Relaxed crystal structures

Ca3Sc4Bi4 (Immm), relaxed in r2SCAN:
{"group": "Immm", "cell": {"a": 4.41, "b": 9.208, "c": 15.742}, "sites": [["Ca", "2a", 0, 0, 0], ["Bi", "4i", 0, 0, 0.2263], ["Ca", "4j", 0.5, 0, 0.3884], ["Bi", "4h", 0, 0.2206, 0.5], ["Sc", "8l", 0, 0.298, 0.3205]]}

Sc6Au5 (Immm), relaxed in r2SCAN:
{"group": "Immm", "cell": {"a": 4.71, "b": 6.777, "c": 14.176}, "sites": [["Au", "2a", 0, 0, 0], ["Au", "4i", 0, 0, 0.3354], ["Au", "4j", 0.5, 0, 0.176], ["Sc", "4h", 0, 0.2464, 0.5], ["Sc", "8l", 0, 0.2514, 0.1619]]}

Sc6Ag5 (Immm), relaxed in r2SCAN:
{"group": "Immm", "cell": {"a": 4.749, "b": 6.838, "c": 14.243}, "sites": [["Ag", "2a", 0, 0, 0], ["Ag", "4i", 0, 0, 0.324], ["Ag", "4j", 0.5, 0, 0.1716], ["Sc", "4h", 0, 0.2425, 0.5], ["Sc", "8l", 0, 0.2557, 0.1603]]}
